Relaxed structures from a DFT study of interstitial H in amorphous In-Ga oxide (In:Ga = 1:1)

They can include metastable forms and reference structures, such as a clean host or a free molecule. Learned potentials proposed many of the starting structures, and made any amorphous part.

A periodic cell (Ga36HIn36O108, charge +1), relaxed in r2SCAN:
181
Lattice="13.2056 0 0 0 13.2056 0 0 0 13.2056" pbc="T T T"
O 12.219 3.35 -0.001
Ga 1.817 6.46 0.169
In 10.525 4.656 0.493
In 1.005 3.273 0.629
O 6.395 8.444 0.563
Ga 12.514 8.876 0.653
O 4.391 3.27 0.823
O 7.129 3.322 0.778
Ga 5.821 4.564 0.829
O 9.142 6.408 0.848
O 2.985 7.599 0.997
In 6.57 12.774 1.026
O 9.648 2.599 1.141
Ga 2.452 9.351 1.058
O 1.576 5.14 1.447
O 11.856 11.041 1.418
O 4.557 0.143 1.537
O 1.726 11.903 1.454
In 11.319 1.506 1.654
O 0.714 9.426 1.739
Ga 7.49 9.48 1.665
O 2.148 1.864 1.845
O 9.31 9.239 1.803
O 7.761 11.291 1.804
Ga 3.991 1.879 2.015
O 5.452 5.863 2.041
In 4.889 7.934 2.028
Ga 9.987 7.517 2.074
O 11.752 8.059 2.116
O 3.843 9.917 2.105
O 12.916 2.687 2.437
In 9.807 11.242 2.386
O 10.795 5.197 2.474
Ga 0.227 11.483 2.454
In 8.102 2.568 2.566
O 10.172 0.093 2.69
O 7.009 0.84 2.736
In 3.654 11.853 2.691
O 12.91 0.032 2.964
Ga 0.914 1.416 3.149
O 6.518 8.905 3.108
O 7.226 4.308 3.386
In 2.305 5.8 3.376
Ga 12.978 8.642 3.446
In 12.074 4.157 3.727
O 3.774 7.282 3.675
O 4.503 1.901 3.809
Ga 5.678 5.269 3.793
O 9.297 7.22 3.767
In 9.057 5.159 3.942
O 0.827 7.268 3.922
O 9.65 3.102 3.999
O 0.213 10.468 4.045
O 3.94 4.577 4.066
Ga 5.921 0.726 4.216
O 2.269 12.311 4.186
O 5.014 12.288 4.408
In 11.264 0.02 4.485
O 10.397 11.153 4.522
O 0.825 4.651 4.567
Ga 7.082 8.388 4.742
O 1.64 1.755 4.778
O 6.394 6.665 4.854
O 11.757 8.694 4.941
O 12.018 2.361 5.045
O 11.455 5.582 5.2
Ga 4.146 3.195 5.316
Ga 10.128 7.833 5.317
O 7.567 11.802 5.321
Ga 2.737 0.422 5.451
In 4.047 8.019 5.525
O 8.63 9.027 5.511
Ga 1.591 11.019 5.463
Ga 10.218 2.432 5.607
O 6.777 1.321 5.739
In 0.117 6.447 5.718
Ga 12.02 10.478 5.667
Ga 5.825 11.168 5.674
O 9.687 0.674 5.752
O 5.764 9.31 5.759
O 12.541 12.361 5.826
O 5.79 3.889 5.896
O 8.768 5.397 5.947
O 2.876 9.734 5.876
Ga 9.083 10.773 5.886
In 0.712 3.177 6.073
O 2.239 6.867 6.347
O 3.85 1.549 6.359
Ga 8.045 0.157 6.471
In 6.849 5.7 6.717
O 2.937 3.881 6.767
O 0.388 10.256 6.757
O 2.152 12.42 6.763
O 10.415 7.361 7.035
In 10.513 5.188 7.1
O 4.785 6.625 7.069
O 10.686 10.376 7.093
Ga 6.651 2.74 7.153
O 10.184 3.111 7.26
Ga 3.214 5.642 7.386
O 5.454 11.694 7.423
O 12.96 4.696 7.485
O 13.181 7.623 7.517
In 1.747 8.799 7.463
O 0.454 1.837 7.598
O 8.603 11.777 7.551
In 13.062 13.089 7.677
O 7.821 1.316 8.059
Ga 3.455 2.313 8.091
O 7.363 4.229 8.124
O 7.363 7.277 8.062
In 11.408 8.63 8.348
In 3.542 12.006 8.284
O 5.248 2.686 8.439
O 11.036 0.065 8.451
Ga 10.245 11.62 8.607
In 5.444 7.98 8.692
O 3.446 8.77 8.66
In 9.764 1.79 8.859
In 6.993 11.298 8.912
In 0.421 6.134 8.981
In 13.066 3.156 9.142
O 2.497 5.773 9.06
O 10.178 5.796 9.054
O 3.529 0.684 9.156
Ga 8.759 7.042 9.208
O 0.932 12.388 9.319
O 2.22 2.928 9.37
O 9.715 8.552 9.573
O 11.533 10.565 9.646
O 11.012 3.28 9.834
O 6.29 9.578 9.752
In 6.046 1.438 9.865
O 5.342 6.309 9.892
O 1.024 9.526 9.867
In 6.514 4.641 10.013
O 12.616 7.663 10.018
H 0.386 8.725 10.046
O 8.919 11.468 10.096
Ga 0.009 11.091 10.187
O 3.727 11.203 10.161
O 6.334 12.688 10.261
In 1.82 1.039 10.456
O 13.051 1.547 10.49
O 0.453 4.704 10.476
Ga 2.38 4.45 10.568
Ga 10.086 4.865 10.624
O 7.274 2.868 10.692
O 8.245 5.948 10.731
In 3.022 9.336 10.665
O 9.662 1.088 10.922
O 4.343 4.171 11.003
In 9.847 9.758 11.251
Ga 4.49 6.307 11.524
In 4.551 12.536 11.544
Ga 8.919 12.715 11.517
O 4.483 8.223 11.612
O 4.965 1.374 11.734
In 11.452 2.135 11.66
Ga 12.119 7.238 11.706
O 2.675 5.959 11.839
O 11.035 5.849 11.921
In 6.127 9.549 11.887
O 9.676 3.717 12.014
O 8.126 8.88 11.964
O 13.176 11.458 12.028
O 2.547 13.11 12.037
O 2.161 2.933 12.089
Ga 4.02 2.833 12.238
O 11.419 8.866 12.386
In 8.194 2.377 12.483
O 10.015 11.522 12.481
O 5.989 5.71 12.556
In 7.771 6.925 12.609
O 2.385 10.097 12.575
O 7.838 0.333 12.772
O 5.648 11.349 12.84
Ga 1.653 11.777 12.825
O 0.281 7.415 12.963
Ga 11.689 11.99 13.011
O 11.837 0.575 13.109

A periodic cell (Ga36HIn36O108, charge +1), relaxed in HSE06:
181
Lattice="13.2056 0 0 0 13.2056 0 0 0 13.2056" pbc="T T T"
Ga 1.844 6.454 0.176
In 10.538 4.659 0.493
In 1.007 3.292 0.636
O 6.393 8.474 0.56
Ga 12.538 8.792 0.639
O 4.423 3.248 0.815
O 7.153 3.369 0.771
Ga 5.815 4.575 0.823
O 9.167 6.433 0.838
O 2.998 7.626 0.968
In 6.572 12.786 1.003
Ga 2.45 9.371 1.05
O 9.641 2.596 1.15
O 4.563 0.138 1.547
O 1.604 5.147 1.462
O 11.835 11.085 1.456
O 1.718 11.886 1.456
In 11.301 1.507 1.665
O 0.703 9.404 1.716
Ga 7.48 9.504 1.67
O 9.296 9.263 1.834
O 7.762 11.312 1.794
O 2.147 1.886 1.857
Ga 3.992 1.875 2.015
O 5.436 5.868 2.039
In 4.882 7.94 2.021
Ga 9.974 7.545 2.079
O 11.748 8.047 2.116
O 3.843 9.928 2.093
O 12.9 2.681 2.431
In 9.801 11.258 2.415
O 10.787 5.149 2.479
Ga 0.216 11.492 2.46
In 8.089 2.6 2.563
O 10.19 0.097 2.715
O 7.004 0.872 2.708
In 3.666 11.852 2.696
O 12.924 0.034 2.993
Ga 0.906 1.431 3.149
O 6.527 8.879 3.098
O 7.232 4.342 3.379
In 2.302 5.796 3.404
Ga 12.978 8.639 3.446
In 12.078 4.15 3.731
O 3.756 7.291 3.662
O 4.516 1.913 3.802
Ga 5.679 5.284 3.786
O 9.323 7.206 3.774
O 0.797 7.245 3.934
O 9.605 3.1 4.022
In 9.065 5.156 3.959
O 0.233 10.46 4.033
O 3.949 4.593 4.092
Ga 5.931 0.73 4.2
O 2.303 12.297 4.198
O 5.061 12.274 4.366
In 11.275 0.015 4.499
O 10.399 11.158 4.532
O 0.822 4.633 4.569
Ga 7.08 8.385 4.74
O 1.608 1.743 4.79
O 6.374 6.67 4.87
O 11.745 8.715 4.923
O 12.007 2.365 5.035
O 11.462 5.54 5.222
Ga 4.162 3.193 5.323
Ga 10.131 7.852 5.317
O 7.594 11.798 5.326
Ga 2.703 0.42 5.467
In 4.068 8.001 5.512
O 8.629 9.025 5.505
Ga 1.617 10.996 5.457
Ga 10.215 2.431 5.606
Ga 5.851 11.169 5.647
O 6.776 1.298 5.739
In 0.113 6.417 5.731
O 5.762 9.316 5.724
Ga 12.033 10.473 5.678
O 9.705 0.673 5.759
O 12.532 12.351 5.847
O 5.805 3.872 5.909
O 2.885 9.696 5.858
Ga 9.096 10.767 5.893
O 8.745 5.414 5.952
In 0.696 3.171 6.08
O 3.83 1.547 6.346
O 2.243 6.844 6.336
Ga 8.061 0.158 6.467
In 6.835 5.698 6.731
O 0.41 10.228 6.729
O 2.958 3.873 6.777
O 2.172 12.387 6.762
O 10.444 7.356 7.021
In 10.476 5.193 7.097
O 4.781 6.636 7.076
O 10.694 10.362 7.102
Ga 6.652 2.725 7.166
O 10.188 3.12 7.255
Ga 3.219 5.634 7.383
In 1.761 8.773 7.427
O 5.476 11.671 7.397
O 13.007 4.695 7.488
O 13.195 7.616 7.51
O 0.416 1.844 7.604
O 8.604 11.764 7.557
In 13.025 13.104 7.684
O 7.858 1.333 8.044
Ga 3.453 2.307 8.091
O 7.316 4.234 8.145
O 7.345 7.269 8.085
In 3.596 12.018 8.249
O 5.253 2.616 8.436
In 11.406 8.608 8.356
O 11.017 0.053 8.454
Ga 10.234 11.606 8.616
In 5.426 7.977 8.712
O 3.418 8.743 8.668
In 9.791 1.79 8.851
In 6.995 11.296 8.907
O 10.123 5.773 9.045
In 0.459 6.137 8.968
O 3.46 0.669 9.118
O 2.515 5.764 9.059
In 13.084 3.173 9.157
Ga 8.734 7.038 9.237
O 0.848 12.403 9.326
O 2.226 2.919 9.383
O 9.725 8.528 9.59
O 6.275 9.589 9.742
O 11.509 10.552 9.658
O 11.024 3.281 9.833
In 6.074 1.461 9.902
O 5.348 6.314 9.907
O 1.007 9.543 9.907
In 6.518 4.657 10.039
O 12.621 7.642 9.997
H 0.391 8.742 10.055
O 3.695 11.214 10.123
O 8.905 11.475 10.105
Ga 13.181 11.092 10.208
O 6.261 12.696 10.184
In 1.794 1.001 10.416
O 13.062 1.584 10.512
O 0.471 4.723 10.464
Ga 2.394 4.445 10.576
Ga 10.095 4.854 10.623
O 7.266 2.89 10.734
In 3.013 9.359 10.652
O 8.237 5.953 10.76
O 9.682 1.097 10.912
O 4.36 4.164 11.003
In 9.85 9.747 11.256
Ga 4.495 6.337 11.53
In 4.53 12.532 11.506
Ga 8.958 12.726 11.519
O 4.484 8.253 11.583
O 4.935 1.362 11.712
In 11.46 2.146 11.668
Ga 12.126 7.216 11.679
O 2.698 5.958 11.846
O 11.038 5.839 11.912
In 6.13 9.559 11.878
O 9.696 3.711 12.021
O 8.12 8.878 11.952
O 13.165 11.48 12.043
O 2.531 13.104 12.01
O 2.167 2.978 12.115
Ga 4.017 2.832 12.233
O 11.438 8.844 12.379
In 8.211 2.389 12.504
O 10.034 11.515 12.461
O 5.983 5.748 12.574
In 7.774 6.939 12.624
O 2.384 10.112 12.567
O 7.833 0.344 12.74
O 5.66 11.375 12.793
Ga 1.646 11.784 12.826
O 0.281 7.359 12.951
Ga 11.687 11.994 13.039
O 11.791 0.584 13.12
O 12.23 3.364 13.203

A periodic cell (Ga36HIn36O108, charge -1), relaxed in r2SCAN:
181
Lattice="13.2056 0 0 0 13.2056 0 0 0 13.2056" pbc="T T T"
O 12.257 3.342 0.042
Ga 1.894 6.402 0.133
In 10.562 4.638 0.545
In 1.075 3.24 0.603
O 6.384 8.486 0.55
Ga 12.548 8.663 0.613
O 7.079 3.118 0.669
O 4.47 3.238 0.881
O 9.169 6.401 0.854
Ga 5.975 4.55 0.996
In 6.557 12.786 1.021
O 2.861 7.606 1.129
Ga 2.352 9.369 1.073
O 9.68 2.606 1.208
O 1.585 5.117 1.436
O 11.798 11.14 1.38
O 1.677 11.825 1.425
O 4.533 0.133 1.574
Ga 7.49 9.505 1.641
In 11.396 1.535 1.688
O 0.613 9.379 1.723
O 5.117 5.958 1.833
O 9.318 9.275 1.782
O 7.74 11.306 1.836
O 2.176 1.842 1.897
In 4.838 8.043 1.973
Ga 4.013 1.88 2.067
Ga 9.962 7.566 2.057
O 11.771 7.893 2.096
O 3.745 9.923 2.14
In 9.793 11.308 2.337
O 13.007 2.769 2.449
Ga 0.13 11.552 2.41
In 8.008 2.529 2.489
O 10.621 4.97 2.599
O 10.129 0.146 2.656
In 3.589 11.875 2.714
O 6.943 0.798 2.775
O 12.891 0.115 2.915
O 6.939 4.506 2.871
O 6.516 8.902 3.088
Ga 0.923 1.467 3.21
In 2.321 5.829 3.328
Ga 12.959 8.634 3.433
Ga 5.438 5.558 3.629
O 9.304 7.206 3.725
In 12.121 4.196 3.782
O 3.991 7.171 3.785
O 4.468 1.839 3.886
In 8.736 5.205 3.851
O 3.925 4.517 3.965
O 0.919 7.347 3.971
O 0.15 10.512 3.974
O 2.2 12.403 4.182
Ga 5.886 0.638 4.264
O 8.794 3.146 4.298
O 4.955 12.217 4.447
In 11.177 0.105 4.468
O 10.351 11.181 4.487
O 11.538 2.301 4.638
O 0.872 4.692 4.574
O 6.612 6.553 4.721
Ga 7.082 8.361 4.717
O 1.518 1.753 4.903
O 11.697 8.702 4.861
O 11.585 5.645 5.244
Ga 4.226 3.207 5.295
Ga 10.128 7.721 5.325
O 7.518 11.723 5.305
Ga 1.479 11.099 5.425
Ga 2.672 0.418 5.536
Ga 9.918 2.455 5.531
O 8.63 8.959 5.512
In 3.972 8.12 5.601
Ga 11.94 10.504 5.584
O 5.761 9.261 5.747
Ga 5.788 11.126 5.728
O 12.515 12.428 5.744
O 9.577 0.657 5.76
In 0.225 6.507 5.805
O 2.806 9.835 5.792
O 6.642 1.161 5.856
O 5.878 3.801 5.895
O 8.87 5.561 5.893
Ga 9.055 10.722 5.854
In 1.056 3.388 6.225
O 3.78 1.554 6.423
O 2.333 6.938 6.428
Ga 8 0.076 6.502
O 3.044 4.004 6.592
O 0.287 10.281 6.644
In 6.918 5.645 6.675
O 2.114 12.392 6.83
O 4.922 6.618 6.994
O 10.645 10.377 7.033
In 10.591 5.201 7.078
O 10.533 7.373 7.055
Ga 6.65 2.664 7.188
O 10.191 3.134 7.181
Ga 3.368 5.655 7.336
O 0.187 2.049 7.509
In 1.743 9.004 7.515
O 5.437 11.593 7.503
O 8.575 11.751 7.527
In 13.029 0.031 7.564
O 0.01 4.874 7.551
O 0.115 7.712 7.555
O 7.427 7.225 8.021
O 7.877 1.31 8.083
O 7.288 4.199 8.141
Ga 3.625 1.843 8.259
O 11.018 0.064 8.375
In 11.513 8.631 8.377
O 3.705 9.025 8.382
In 3.464 11.517 8.44
O 5.338 2.396 8.508
Ga 10.297 11.585 8.543
In 5.538 7.967 8.647
In 9.839 1.8 8.806
In 7.042 11.21 8.919
O 2.787 5.626 9.045
O 10.111 5.704 9.014
In 0.787 6.343 9.123
In 13.096 3.307 9.174
Ga 8.805 7.036 9.187
O 3.574 0.275 9.305
O 2.372 2.737 9.298
O 1.564 10.246 9.332
O 0.686 12.771 9.358
O 11.668 10.54 9.52
O 9.772 8.52 9.58
O 6.544 9.432 9.749
O 11.027 3.296 9.813
In 6.364 1.356 9.941
O 12.523 7.559 9.943
O 5.436 6.367 9.976
Ga 0.113 11.182 10.017
O 9.055 11.354 10.003
In 6.554 4.646 10.081
H 1.888 7.727 10.295
O 4.172 10.885 10.357
O 6.788 12.626 10.431
In 1.796 1.033 10.532
Ga 2.615 4.335 10.514
O 0.727 4.735 10.473
O 13.142 1.831 10.642
Ga 10.077 4.856 10.634
In 2.94 9.152 10.641
O 7.441 2.904 10.694
O 8.305 5.963 10.751
O 9.643 1.039 10.869
O 4.514 4.016 10.948
In 9.876 9.726 11.247
Ga 8.779 12.656 11.387
In 4.563 12.52 11.522
Ga 4.636 6.358 11.641
Ga 12.136 7.185 11.624
O 5.12 1.294 11.737
In 11.43 2.145 11.677
O 4.508 8.224 11.727
In 6.096 9.602 11.835
O 11.062 5.796 11.937
O 13.149 11.469 11.913
O 9.756 3.677 12.043
O 2.908 5.773 11.962
O 8.142 8.939 12.037
O 2.551 13.001 12.017
O 2.326 2.83 12.103
Ga 4.198 2.779 12.288
O 11.427 8.783 12.389
O 9.978 11.52 12.41
In 8.313 2.294 12.481
O 6.142 5.625 12.587
In 7.81 6.967 12.6
O 2.273 10.002 12.556
O 7.937 0.288 12.847
Ga 1.595 11.697 12.783
O 0.311 7.28 12.902
O 5.658 11.37 12.881
Ga 11.652 12.001 12.918
O 11.819 0.587 13.099

A periodic cell (Ga36HIn36O108, charge -1), relaxed in HSE06:
181
Lattice="13.2056 0 0 0 13.2056 0 0 0 13.2056" pbc="T T T"
O 12.283 3.346 0.032
Ga 1.911 6.409 0.143
In 10.585 4.625 0.549
In 1.085 3.259 0.618
O 6.382 8.505 0.559
Ga 12.555 8.641 0.611
O 7.149 3.208 0.678
O 4.52 3.207 0.871
O 9.185 6.402 0.864
Ga 5.97 4.567 0.984
In 6.575 12.79 1.01
O 2.897 7.645 1.065
Ga 2.357 9.396 1.051
O 9.698 2.599 1.21
O 11.795 11.147 1.364
O 1.666 11.806 1.405
O 1.622 5.128 1.453
O 4.546 0.125 1.582
In 11.402 1.515 1.671
O 0.623 9.354 1.716
Ga 7.478 9.513 1.664
O 9.299 9.268 1.818
O 7.75 11.312 1.823
O 2.188 1.864 1.909
O 5.161 5.967 1.86
In 4.827 8.045 1.98
Ga 4.025 1.874 2.07
Ga 9.963 7.565 2.074
O 11.764 7.912 2.099
O 3.754 9.943 2.111
In 9.799 11.299 2.336
O 12.999 2.746 2.439
Ga 0.128 11.544 2.4
In 8.02 2.551 2.487
O 10.158 0.126 2.637
O 10.666 4.961 2.596
In 3.603 11.872 2.715
O 6.944 0.829 2.751
O 12.906 0.103 2.907
O 6.976 4.518 2.926
O 6.496 8.902 3.091
Ga 0.925 1.461 3.206
In 2.308 5.809 3.373
Ga 12.964 8.625 3.44
Ga 5.468 5.547 3.642
In 12.127 4.148 3.8
O 3.933 7.191 3.765
O 9.342 7.18 3.752
O 4.493 1.856 3.881
In 8.785 5.187 3.862
O 3.946 4.536 3.993
O 0.857 7.293 4.001
O 0.16 10.506 3.959
O 2.22 12.38 4.176
Ga 5.905 0.649 4.256
O 8.886 3.132 4.256
In 11.182 0.097 4.45
O 4.965 12.235 4.44
O 10.342 11.192 4.471
O 0.882 4.646 4.572
O 11.568 2.258 4.654
Ga 7.03 8.385 4.734
O 6.538 6.598 4.769
O 11.676 8.744 4.839
O 1.518 1.725 4.901
Ga 4.248 3.205 5.303
O 11.605 5.506 5.322
Ga 10.106 7.835 5.316
O 7.509 11.746 5.308
Ga 1.495 11.073 5.414
Ga 2.677 0.397 5.535
Ga 9.949 2.432 5.534
O 8.594 9.001 5.483
In 3.961 8.095 5.597
Ga 11.941 10.518 5.589
O 9.583 0.643 5.743
O 5.719 9.29 5.737
Ga 5.783 11.151 5.733
O 12.494 12.43 5.75
O 6.654 1.172 5.849
In 0.216 6.439 5.847
O 2.781 9.783 5.781
Ga 9.046 10.76 5.839
O 5.887 3.795 5.921
O 8.771 5.498 5.896
In 1.1 3.365 6.23
O 3.761 1.557 6.417
O 2.325 6.922 6.432
Ga 8.007 0.099 6.507
O 3.069 4.001 6.599
O 0.288 10.279 6.623
In 6.861 5.656 6.705
O 2.157 12.349 6.809
O 4.898 6.637 7.025
O 10.517 7.371 7.01
O 10.618 10.378 7.007
In 10.459 5.206 7.059
Ga 6.656 2.668 7.216
O 10.178 3.125 7.182
Ga 3.352 5.653 7.35
O 0.191 2.055 7.511
In 1.729 9.002 7.509
O 5.441 11.597 7.509
O 8.559 11.764 7.526
In 12.975 0.059 7.554
O 0.166 4.867 7.564
O 0.11 7.703 7.558
O 7.404 7.234 8.049
O 7.9 1.343 8.073
O 7.227 4.222 8.182
Ga 3.625 1.833 8.257
O 10.991 0.053 8.366
In 11.498 8.579 8.384
O 3.691 9.036 8.39
In 3.469 11.519 8.421
O 5.35 2.324 8.511
Ga 10.289 11.563 8.529
In 5.516 7.979 8.678
In 9.852 1.8 8.81
In 7.044 11.223 8.918
O 10.067 5.7 9.006
O 2.813 5.633 9.069
In 0.822 6.344 9.132
In 13.114 3.328 9.166
Ga 8.764 7.029 9.23
O 3.518 0.266 9.28
O 2.387 2.732 9.307
O 1.55 10.245 9.319
O 0.638 12.764 9.322
O 11.67 10.508 9.471
O 9.779 8.487 9.599
O 11.042 3.307 9.802
O 6.518 9.466 9.754
O 12.517 7.506 9.934
In 6.368 1.364 9.98
O 5.446 6.383 10.001
Ga 0.095 11.171 9.985
O 9.07 11.329 9.991
In 6.535 4.653 10.122
H 1.896 7.745 10.301
O 4.146 10.925 10.34
O 6.864 12.652 10.414
In 1.773 1.009 10.48
Ga 2.625 4.332 10.527
O 0.743 4.737 10.47
O 13.147 1.841 10.615
Ga 10.092 4.855 10.634
In 2.935 9.187 10.629
O 7.411 2.914 10.745
O 8.303 5.953 10.784
O 9.654 1.047 10.858
O 4.52 3.995 10.948
In 9.867 9.716 11.248
Ga 8.77 12.668 11.356
In 4.51 12.514 11.547
Ga 4.629 6.411 11.648
Ga 12.142 7.174 11.624
O 5.084 1.27 11.723
In 11.453 2.154 11.668
O 4.513 8.27 11.699
In 6.114 9.607 11.846
O 11.06 5.794 11.942
O 13.124 11.48 11.882
O 9.79 3.663 12.04
O 2.926 5.782 11.972
O 8.139 8.911 12.022
O 2.508 13.015 12
O 2.326 2.862 12.127
Ga 4.187 2.769 12.284
O 11.445 8.781 12.377
O 9.967 11.521 12.383
In 8.338 2.307 12.498
O 2.258 10.027 12.535
O 6.123 5.667 12.6
In 7.818 6.962 12.626
O 7.936 0.312 12.835
O 5.678 11.393 12.849
Ga 1.557 11.707 12.765
O 0.308 7.255 12.909
Ga 11.635 12.002 12.902
O 11.804 0.588 13.08

A periodic cell (Ga36In36O108), relaxed in r2SCAN:
180
Lattice="13.2056 0 0 0 13.2056 0 0 0 13.2056" pbc="T T T"
Ga 1.863 6.44 0.162
In 10.528 4.598 0.524
O 7.073 3.126 0.644
In 1.038 3.262 0.615
O 6.396 8.462 0.57
Ga 12.538 8.72 0.609
O 4.439 3.256 0.877
O 9.16 6.38 0.859
Ga 5.955 4.548 0.994
In 6.551 12.752 0.993
O 2.874 7.62 1.13
Ga 2.381 9.386 1.074
O 9.666 2.567 1.174
O 1.572 5.134 1.443
O 11.821 11.111 1.434
O 1.706 11.844 1.435
O 4.535 0.117 1.519
In 11.367 1.506 1.69
O 0.633 9.414 1.71
Ga 7.501 9.486 1.662
O 9.327 9.267 1.781
O 7.758 11.294 1.797
O 2.164 1.841 1.857
O 5.073 5.925 1.867
Ga 4.006 1.861 2.019
Ga 9.971 7.553 2.043
In 4.847 8.024 1.996
O 11.775 7.927 2.091
O 3.763 9.912 2.166
O 12.973 2.765 2.424
In 9.803 11.282 2.381
Ga 0.175 11.534 2.442
In 8.005 2.527 2.461
O 10.615 4.953 2.572
O 10.144 0.12 2.696
O 6.956 0.783 2.725
In 3.614 11.872 2.699
O 12.904 0.094 2.937
O 6.93 4.49 2.869
O 6.52 8.91 3.107
Ga 0.91 1.473 3.162
In 2.329 5.837 3.326
Ga 12.961 8.65 3.421
Ga 5.433 5.527 3.655
O 9.309 7.199 3.706
O 4.478 1.832 3.833
In 12.1 4.198 3.774
In 8.738 5.197 3.827
O 3.986 7.173 3.796
O 0.941 7.367 3.913
O 3.89 4.532 4.049
O 0.2 10.492 4.016
Ga 5.903 0.642 4.219
O 2.235 12.368 4.191
O 8.83 3.132 4.266
O 5.005 12.201 4.385
In 11.213 0.085 4.504
O 10.384 11.148 4.516
O 0.851 4.705 4.58
O 11.579 2.307 4.68
O 6.604 6.551 4.719
Ga 7.093 8.354 4.729
O 1.539 1.799 4.833
O 11.746 8.665 4.906
O 11.554 5.699 5.201
Ga 4.244 3.183 5.288
Ga 10.143 7.648 5.327
O 7.556 11.695 5.309
Ga 2.673 0.473 5.463
Ga 9.924 2.434 5.523
O 8.65 8.929 5.519
Ga 1.53 11.07 5.465
In 3.955 8.09 5.619
Ga 11.977 10.484 5.628
In 0.196 6.569 5.717
Ga 5.811 11.104 5.67
O 9.594 0.636 5.775
O 6.665 1.168 5.806
O 5.895 3.814 5.848
O 5.757 9.241 5.759
O 12.526 12.399 5.794
O 8.894 5.584 5.865
Ga 9.084 10.684 5.878
O 2.85 9.831 5.957
In 0.992 3.361 6.188
O 3.81 1.578 6.365
O 2.298 6.881 6.377
Ga 7.997 0.057 6.486
In 6.928 5.656 6.651
O 0.332 10.302 6.728
O 3.038 3.927 6.774
O 2.118 12.468 6.778
O 4.888 6.585 7.009
Ga 6.689 2.682 7.142
In 10.608 5.169 7.067
O 10.501 7.354 7.084
O 10.672 10.369 7.073
O 10.19 3.107 7.179
Ga 3.301 5.687 7.41
O 5.445 11.643 7.417
O 0.331 1.928 7.511
O 13.05 4.748 7.503
O 0.066 7.674 7.513
In 1.722 8.968 7.634
O 8.578 11.723 7.552
In 13.055 13.133 7.656
O 7.418 7.219 8.026
O 7.832 1.29 8.053
Ga 3.523 2.282 8.121
O 7.424 4.196 8.062
In 3.53 11.979 8.278
O 11.028 0.05 8.43
O 5.296 2.681 8.443
In 11.489 8.636 8.383
O 3.57 8.693 8.609
Ga 10.261 11.589 8.585
In 5.529 7.926 8.675
In 9.787 1.787 8.806
In 6.993 11.248 8.915
O 10.164 5.693 9.016
In 0.529 6.197 9.003
In 13.08 3.192 9.148
O 2.592 5.755 9.086
Ga 8.839 7.01 9.143
O 3.588 0.654 9.175
O 2.249 2.9 9.337
O 0.92 12.447 9.31
O 9.719 8.548 9.545
O 11.582 10.549 9.61
O 1.204 9.592 9.674
O 11.026 3.249 9.815
O 6.358 9.515 9.765
In 6.085 1.406 9.858
O 5.435 6.292 9.932
O 12.475 7.511 9.941
In 6.597 4.619 9.969
Ga 0.11 10.998 10.115
O 3.812 11.152 10.136
O 8.947 11.424 10.074
O 6.375 12.658 10.26
In 1.84 1.024 10.457
O 13.092 1.59 10.5
O 0.538 4.711 10.477
O 7.354 2.836 10.609
Ga 2.448 4.42 10.582
Ga 10.099 4.835 10.627
In 3.045 9.28 10.626
O 8.303 5.926 10.704
O 9.679 1.053 10.897
O 4.412 4.144 11.007
In 9.877 9.717 11.233
In 4.568 12.516 11.518
Ga 8.952 12.665 11.487
Ga 4.596 6.246 11.579
Ga 12.126 7.172 11.644
O 4.493 8.18 11.649
O 5.012 1.353 11.735
In 11.467 2.108 11.657
O 2.772 5.916 11.883
In 6.139 9.515 11.885
O 9.707 3.667 12.016
O 11.031 5.797 11.954
O 8.155 8.867 11.997
O 13.194 11.424 11.978
O 2.566 13.074 12.021
O 2.239 2.916 12.095
Ga 4.114 2.837 12.286
In 8.242 2.292 12.402
O 11.417 8.786 12.38
O 10.055 11.484 12.444
O 6.111 5.643 12.607
In 7.83 6.896 12.572
O 2.404 10.064 12.566
O 7.867 0.262 12.749
O 5.637 11.319 12.832
Ga 1.654 11.739 12.789
O 0.305 7.335 12.901
Ga 11.72 11.972 12.979
O 11.839 0.564 13.114
O 12.243 3.331 13.198
